Relaxed point defects in ZrSi2O6 (C2/c)

Each is one defect in a periodic cell, named by the atoms that it adds and removes. Nearby atoms may have rearranged, and its site needn't be the most stable one. Unless it was free, the lattice is the bulk crystal's, which may come from another functional.

One interstitial As atom (AsO48Si16Zr8, charge -3), loosely relaxed in r2SCAN:
73
Lattice="-9.9006 0 0.0098 -1.7624 9.2017 5.076 1.7624 9.2017 -5.076" pbc="T T T"
O -6.783 9.572 -4.766
Si -1.788 8.565 -3.864
Si -5.78 8.475 -3.813
Zr -8.554 10.115 -3.792
O -0.252 11.436 -3.791
As -7.945 7.397 -3.738
O -4.943 7.036 -3.394
O -7.31 11.666 -3.425
O -0.346 8.83 -3.193
O -2.787 9.239 -2.774
O -5.612 9.355 -2.405
O -0.58 4.549 -2.312
O -0.612 13.598 -2.328
O -3.08 5.127 -1.794
O -3.067 14.331 -1.836
O -8.118 9.85 -1.665
Zr -9.34 8.02 -1.453
O -3.019 11.442 -1.415
Zr -4.529 3.438 -1.282
Si -2.552 9.895 -1.317
Si -1.499 14.506 -1.306
Si -7.399 14.682 -1.258
Si -7.499 5.095 -1.184
Si -1.537 5.311 -1.229
Si -6.537 9.964 -1.229
Zr -4.502 12.714 -1.191
O -1.064 6.833 -1.139
O -5.941 2.094 -1.018
O -8.035 6.569 -0.967
O -5.984 11.457 -0.9
O -1.01 9.72 -0.782
O -5.932 5.019 -0.662
O -5.874 14.435 -0.662
O -8.375 4.163 -0.189
O -3.488 9.173 -0.205
O -8.346 13.869 -0.197
O -6.403 9.1 0.146
O -6.31 18.089 0.115
O -1.482 4.598 0.224
O -1.461 13.864 0.188
O -3.971 3.958 0.687
O -8.896 8.548 0.654
O -3.918 13.219 0.747
O -3.878 6.892 0.996
O -8.824 11.556 0.958
O -3.875 16.193 1.052
Si -7.369 8.4 1.247
Si -3.374 8.415 1.223
Zr -10.281 10.185 1.158
Si -8.331 13.061 1.21
Si -2.424 3.759 1.261
Zr -5.358 5.613 1.277
Si -2.365 13.075 1.291
Zr -5.378 14.943 1.338
Si -8.388 3.848 1.397
O -1.831 11.566 1.395
O -6.815 6.898 1.499
O -1.85 8.63 1.777
O -6.8 13.19 1.825
O -6.811 3.98 1.911
O -9.195 4.927 2.304
O -4.367 9.105 2.311
O -9.276 13.675 2.395
O -7.258 9.157 2.668
O -9.694 9.73 3.063
O -4.788 11.422 3.467
O -2.783 6.809 3.657
O -9.622 6.997 3.719
Si -4.31 9.902 3.72
Si -8.226 9.764 3.839
Zr -11.204 8.248 3.908
O -2.787 9.819 4.28
O -5.309 9.245 4.816

One interstitial As atom (AsO48Si16Zr8, charge -1), loosely relaxed in r2SCAN:
73
Lattice="-9.9006 0 0.0098 -1.7624 9.2017 5.076 1.7624 9.2017 -5.076" pbc="T T T"
O -4.496 9.394 -4.851
O -6.845 8.745 -4.357
As -8.085 7.281 -3.912
Si -1.763 8.575 -3.812
Zr 1.301 10.081 -3.827
O -7.04 11.362 -3.805
O -0.103 11.507 -3.778
Si -5.326 8.653 -3.688
O -4.901 7.112 -3.565
O -0.381 8.912 -3.058
O -2.827 9.167 -2.72
O -0.585 4.649 -2.328
O -0.632 13.583 -2.31
O -5.483 9.324 -2.243
O -3.114 14.3 -1.86
O -3.084 5.194 -1.848
O -8.04 9.755 -1.753
O -3.027 11.426 -1.438
Zr -4.458 3.529 -1.316
Zr -9.411 8.08 -1.31
Si -2.568 9.887 -1.272
Si -7.441 14.504 -1.326
Si -1.556 14.506 -1.347
O -5.983 2.294 -1.219
Si -7.506 5.132 -1.215
Si -1.556 5.373 -1.236
Si -6.519 9.959 -1.162
Zr -4.508 12.694 -1.238
O -1.112 6.905 -1.123
O -8.093 6.607 -1.047
O -6.05 11.484 -0.931
O -5.936 5.09 -0.695
O -1.027 9.753 -0.698
O -5.897 14.393 -0.723
O -8.382 4.209 -0.221
O -3.515 9.204 -0.157
O -8.378 13.773 -0.213
O -1.504 4.669 0.213
O -6.442 9.138 0.228
O -1.487 14.01 0.204
O -3.957 3.96 0.681
O -8.935 8.593 0.723
O -3.922 13.253 0.715
O -3.938 6.91 0.98
O -3.851 16.208 1.039
O -8.795 11.507 1.058
Zr -0.439 10.24 1.247
Si -8.322 13.039 1.228
Zr -5.332 14.901 1.237
Si -8.333 3.68 1.299
Si -2.407 3.803 1.257
Zr -5.404 5.627 1.256
Si -7.404 8.41 1.315
Si -3.407 8.415 1.252
Si -2.371 13.161 1.285
O -1.823 11.657 1.395
O -6.888 6.895 1.521
O -1.863 8.624 1.785
O -6.78 13.267 1.793
O -6.787 3.914 1.85
O -9.258 4.528 2.332
O -4.366 9.121 2.358
O -9.288 13.718 2.359
O -7.322 9.153 2.748
O -9.788 9.786 3.267
O -9.667 6.821 3.546
O -2.881 6.813 3.515
O -4.742 11.449 3.523
Zr -11.214 8.068 3.817
Si -4.255 9.926 3.754
Si -8.241 9.968 3.798
O -2.7 9.805 4.28
O -5.229 9.287 4.89

One interstitial As atom (AsO48Si16Zr8, charge +1), loosely relaxed in r2SCAN:
73
Lattice="-9.9006 0 0.0098 -1.7624 9.2017 5.076 1.7624 9.2017 -5.076" pbc="T T T"
O -4.646 9.3 -4.774
O -7.128 8.599 -4.321
Si -1.522 8.618 -3.768
O -5.072 6.942 -3.743
Si -5.589 8.464 -3.745
Zr -8.495 10.291 -3.747
O -0.076 11.607 -3.625
O -0.003 8.679 -3.197
O -2.548 9.12 -2.642
O -0.619 4.606 -2.352
O -0.706 13.826 -2.371
O -5.536 9.016 -2.235
O -3.103 5.251 -1.916
O -8.004 9.739 -1.75
O -3.153 14.52 -1.673
O -2.958 11.436 -1.462
Zr -4.458 3.559 -1.362
O -7.961 6.828 -1.394
Si -7.575 14.374 -1.351
Si -7.461 5.302 -1.318
Si -1.58 5.368 -1.289
Zr -4.555 12.59 -1.254
Zr -9.435 8.121 -1.196
Si -2.484 9.914 -1.228
Si -1.514 14.521 -1.172
O -5.923 2.248 -1.148
O -1.065 6.887 -1.149
Si -6.47 9.764 -1.147
O -5.929 11.265 -0.989
O -1.016 16.03 -0.972
As -4.171 16.215 -0.966
O -5.9 5.198 -0.753
O -0.941 9.778 -0.654
O -6.102 14.022 -0.739
O -8.576 13.701 -0.259
O -8.357 4.513 -0.225
O -3.398 0.276 -0.061
O -3.448 9.222 -0.125
O -1.541 4.681 0.171
O -1.487 13.711 0.208
O -6.441 9.04 0.296
O -3.988 3.992 0.689
O -3.977 13.187 0.696
O -8.943 8.54 0.816
O -3.695 16.259 0.931
O -8.694 2.262 1.103
O -8.839 11.5 1.14
Zr -5.417 14.841 1.111
Si -8.301 3.817 1.225
Zr -5.356 5.619 1.189
O -3.947 6.981 1.152
Si -8.381 13.044 1.208
Si -2.43 3.889 1.264
Si -3.4 8.496 1.317
Zr -10.344 10.251 1.347
Si -2.45 13.022 1.32
Si -7.415 8.363 1.399
O -1.966 11.5 1.516
O -6.904 6.831 1.603
O -6.77 3.999 1.849
O -6.824 13.23 1.751
O -1.849 8.578 1.884
O -9.359 4.504 2.251
O -9.292 13.815 2.308
O -4.307 9.27 2.418
O -7.325 9.07 2.86
O -9.783 9.77 3.324
O -9.732 6.739 3.607
O -4.641 11.578 3.591
Si -4.177 10.054 3.826
Zr -11.167 8.083 3.856
Si -8.245 9.944 3.896
O -2.654 9.813 4.405

One interstitial As atom (AsO48Si16Zr8, charge +3), loosely relaxed in r2SCAN:
73
Lattice="-9.9006 0 0.0098 -1.7624 9.2017 5.076 1.7624 9.2017 -5.076" pbc="T T T"
O -4.893 9.143 -4.847
O -7.323 8.262 -4.258
Si -1.595 8.33 -3.92
Zr 1.319 10.421 -3.81
Si -5.665 8.326 -3.7
O -5.158 6.827 -3.572
O -0.188 11.589 -3.521
O 0.065 8.26 -3.372
O -2.367 9.153 -2.778
O -0.611 4.656 -2.356
O -5.669 9.106 -2.308
O -0.586 13.93 -2.326
O -3.1 5.165 -1.798
O -8.117 9.769 -1.839
O -3.096 14.451 -1.789
O -8.034 6.853 -1.695
O -2.987 11.455 -1.56
Si -2.475 9.947 -1.371
Si -7.447 5.334 -1.308
Zr -4.522 12.695 -1.315
Si -7.454 14.526 -1.312
Zr -4.498 3.5 -1.208
Si -1.567 5.324 -1.214
Si -6.567 9.925 -1.224
O -6.031 11.438 -1.154
Si -1.575 14.532 -1.208
Zr 0.368 8.182 -1.07
O -6.026 2.252 -0.968
O -1.055 6.856 -1.036
O -0.971 16.053 -0.789
O -5.921 5.243 -0.728
O -0.931 9.836 -0.739
O -5.921 14.365 -0.728
O -3.434 9.201 -0.297
O -8.429 4.713 -0.191
O -8.415 13.883 -0.157
O -1.473 4.582 0.215
O -6.511 9.253 0.239
O -1.513 13.796 0.237
O -4.008 13.15 0.704
O -3.981 4.044 0.761
O -8.953 8.599 0.819
O -8.826 2.376 0.998
O -8.798 11.549 1.035
O -3.865 16.031 1.033
O -3.887 6.977 1.088
Si -8.339 3.918 1.22
Si -3.402 8.505 1.154
Zr -0.433 10.381 1.25
Si -8.292 13.062 1.234
As -0.452 16.037 1.224
Si -2.441 3.928 1.336
Zr -5.392 5.714 1.276
Si -2.493 13.051 1.324
Zr -5.391 14.777 1.275
Si -7.38 8.5 1.381
O -6.898 6.973 1.467
O -1.976 11.54 1.495
O -1.828 8.6 1.718
O -6.799 4.041 1.797
O -6.774 13.154 1.848
O -9.31 4.565 2.345
O -4.267 9.269 2.292
O -9.271 13.786 2.329
O -7.343 9.207 2.828
O -9.842 9.843 3.266
O -9.731 6.856 3.567
Zr -11.125 8.208 3.597
O -4.747 11.446 3.702
Si -4.214 9.932 3.759
Si -8.298 9.949 3.905
O -2.662 9.771 4.373
O -5.113 9.105 4.836

One interstitial As atom (AsO48Si16Zr8, charge -2, atomic moments summing to 0.5 μB), loosely relaxed in r2SCAN:
73
Lattice="-9.9006 0 0.0098 -1.7624 9.2017 5.076 1.7624 9.2017 -5.076" pbc="T T T"
O -4.383 9.293 -4.88
O -6.791 8.973 -4.512
As -8.565 7.216 -3.805
Si -1.806 8.641 -3.827
Si -5.396 8.665 -3.768
Zr -8.56 10.05 -3.799
O -7.072 11.449 -3.769
O -5.01 7.1 -3.59
O -0.434 9.02 -3.074
O -2.851 9.193 -2.698
O -0.599 4.607 -2.342
O -5.505 9.325 -2.297
O -0.608 13.543 -2.347
O -3.088 5.206 -1.858
O -3.09 14.271 -1.857
O -8.051 9.81 -1.725
Zr -9.406 8.081 -1.388
O -3.042 11.419 -1.386
Zr -4.459 3.516 -1.333
Si -1.549 5.369 -1.26
Si -1.525 14.415 -1.338
Si -7.438 14.546 -1.302
O -5.952 2.253 -1.199
Si -7.464 5.201 -1.21
Si -2.567 9.88 -1.246
Si -6.513 9.954 -1.188
Zr -4.515 12.701 -1.223
O -1.107 6.894 -1.13
O -7.95 6.704 -1.041
O -6.033 11.474 -0.928
O -5.896 5.083 -0.691
O -1.029 9.746 -0.682
O -5.894 14.403 -0.709
O -8.366 4.302 -0.21
O -8.382 13.785 -0.214
O -3.494 9.167 -0.133
O -1.476 13.768 0.149
O -1.5 4.671 0.191
O -6.411 9.122 0.197
O -3.948 3.943 0.66
O -8.912 8.581 0.714
O -3.947 13.25 0.732
O -3.894 6.881 1.021
O -3.922 16.275 1.025
O -8.848 11.541 1.074
O -1.861 2.29 1.223
Si -2.39 3.777 1.217
Si -8.341 13.059 1.232
Si -8.342 3.747 1.305
Zr -5.374 5.608 1.265
Si -7.381 8.397 1.279
Si -3.372 8.391 1.283
Zr -10.326 10.187 1.282
Si -2.397 13.067 1.296
Zr -5.366 14.947 1.251
O -6.845 6.889 1.518
O -1.893 11.551 1.47
O -1.839 8.583 1.839
O -6.79 13.26 1.786
O -6.788 3.94 1.863
O -9.247 4.633 2.326
O -4.349 9.098 2.371
O -9.262 13.771 2.373
O -7.269 9.15 2.708
O -9.731 9.756 3.244
O -4.721 11.464 3.466
O -2.832 6.726 3.588
O -9.657 6.864 3.635
Si -4.238 9.947 3.744
Si -8.191 9.915 3.793
Zr -11.241 8.066 3.945
O -2.694 9.813 4.27
O -5.24 9.337 4.869

One interstitial As atom (AsO48Si16Zr8, atomic moments summing to 0.6 μB), loosely relaxed in r2SCAN:
73
Lattice="-9.9006 0 0.0098 -1.7624 9.2017 5.076 1.7624 9.2017 -5.076" pbc="T T T"
O -4.666 9.304 -4.847
O -7.09 8.636 -4.269
Si -1.684 8.525 -3.845
Zr 1.274 10.297 -3.776
O -6.988 11.375 -3.839
Si -5.503 8.545 -3.708
O -5.041 7.01 -3.618
O -0.108 11.643 -3.636
O -0.183 8.779 -3.224
O -2.665 9.206 -2.75
O -0.583 4.63 -2.323
O -5.503 9.211 -2.253
O -0.618 13.801 -2.299
O -3.088 5.185 -1.847
O -8.026 9.722 -1.798
O -3.144 14.334 -1.847
O -2.975 11.453 -1.459
Zr -4.451 3.505 -1.269
Si -1.559 5.379 -1.254
Zr -9.397 8.049 -1.302
Si -2.5 9.918 -1.302
Zr -4.49 12.68 -1.253
Si -7.446 14.466 -1.328
Si -1.617 14.636 -1.328
Si -7.471 5.145 -1.212
O -1.106 6.915 -1.167
Si -6.501 9.912 -1.176
O -5.978 2.261 -1.139
O -8.024 6.634 -1.031
O -6.017 11.437 -0.995
O -5.91 5.086 -0.693
O -0.951 9.764 -0.749
O -5.906 14.366 -0.726
O -8.369 4.22 -0.243
O -3.452 9.231 -0.191
O -8.361 13.705 -0.213
O -1.488 4.719 0.217
O -6.451 9.139 0.238
O -1.496 14.115 0.226
O -3.951 4.019 0.715
O -8.942 8.58 0.717
O -3.918 13.251 0.701
O -3.946 6.955 0.973
O -8.768 11.474 1.114
As -9.879 16.103 1.116
O -3.872 16.18 1.055
Si -3.396 8.454 1.228
Zr -0.431 10.237 1.233
Si -8.285 13 1.242
Zr -5.356 14.881 1.239
Si -8.293 3.709 1.281
Si -2.414 3.947 1.302
Zr -5.409 5.666 1.258
Si -7.415 8.416 1.329
O -1.782 11.691 1.329
Si -2.371 13.183 1.273
O -6.906 6.902 1.544
O -6.762 3.933 1.837
O -1.846 8.617 1.779
O -6.754 13.214 1.818
O -9.255 4.511 2.316
O -4.327 9.216 2.321
O -9.256 13.761 2.338
O -7.356 9.157 2.762
O -9.831 9.783 3.274
O -9.723 6.778 3.552
O -3.044 6.982 3.564
O -4.701 11.459 3.615
Zr -1.321 8.058 3.782
Si -4.248 9.918 3.769
Si -8.283 9.951 3.823
O -2.714 9.762 4.387
O -5.242 9.238 4.859

One interstitial As atom (AsO48Si16Zr8, charge +2, atomic moments summing to 0.6 μB), loosely relaxed in r2SCAN:
73
Lattice="-9.9006 0 0.0098 -1.7624 9.2017 5.076 1.7624 9.2017 -5.076" pbc="T T T"
O -4.692 9.225 -4.852
O -7.178 8.6 -4.34
Si -1.637 8.488 -3.86
Si -5.618 8.486 -3.751
Zr 1.323 10.319 -3.808
O -5.146 6.951 -3.608
O -0.186 11.557 -3.575
O -0.075 8.598 -3.274
O -2.559 9.233 -2.759
O -0.609 4.568 -2.323
O -5.57 9.206 -2.313
O -0.613 13.836 -2.324
O -3.092 5.191 -1.822
O -8.066 9.776 -1.815
O -3.118 14.404 -1.785
O -7.979 6.829 -1.621
O -3.011 11.473 -1.431
Zr -4.467 3.505 -1.251
Si -7.432 5.336 -1.271
Si -2.522 9.942 -1.312
Zr -4.554 12.703 -1.28
Si -7.458 14.52 -1.311
Si -1.59 14.532 -1.264
Si -1.561 5.323 -1.221
Zr 0.389 8.182 -1.237
Si -6.526 9.93 -1.221
O -6.005 2.27 -1.097
O -1.028 6.839 -1.084
O -6.057 11.465 -1.072
O -1.04 16.021 -0.877
O -5.902 5.204 -0.745
O -0.968 9.794 -0.727
O -5.926 14.392 -0.712
O -8.402 4.628 -0.209
O -3.446 9.171 -0.225
O -8.409 13.768 -0.208
O -1.493 4.598 0.215
O -6.458 9.208 0.219
O -1.466 13.854 0.279
O -3.986 4.016 0.738
O -8.937 8.6 0.733
O -3.99 13.209 0.709
O -8.828 2.351 1.044
O -3.877 6.934 1.135
O -8.831 11.524 1.12
O -3.873 16.155 1.074
Si -8.338 3.872 1.23
Si -3.395 8.47 1.223
Si -8.278 13.016 1.212
As -0.456 15.444 1.234
Si -2.441 3.875 1.312
Zr -5.393 5.681 1.27
Si -7.385 8.468 1.32
Zr -10.337 10.257 1.273
Si -2.507 13.008 1.34
Zr -5.391 14.909 1.272
O -6.907 6.932 1.421
O -1.949 11.519 1.427
O -6.795 4.013 1.808
O -1.844 8.599 1.813
O -6.789 13.212 1.836
O -9.287 4.59 2.329
O -4.321 9.219 2.32
O -9.312 13.856 2.27
O -7.33 9.176 2.765
O -9.808 9.791 3.27
O -9.76 6.832 3.623
O -4.722 11.471 3.619
Zr -11.158 8.192 3.776
Si -4.254 9.935 3.763
Si -8.253 9.941 3.856
O -2.713 9.775 4.357
O -5.209 9.208 4.853
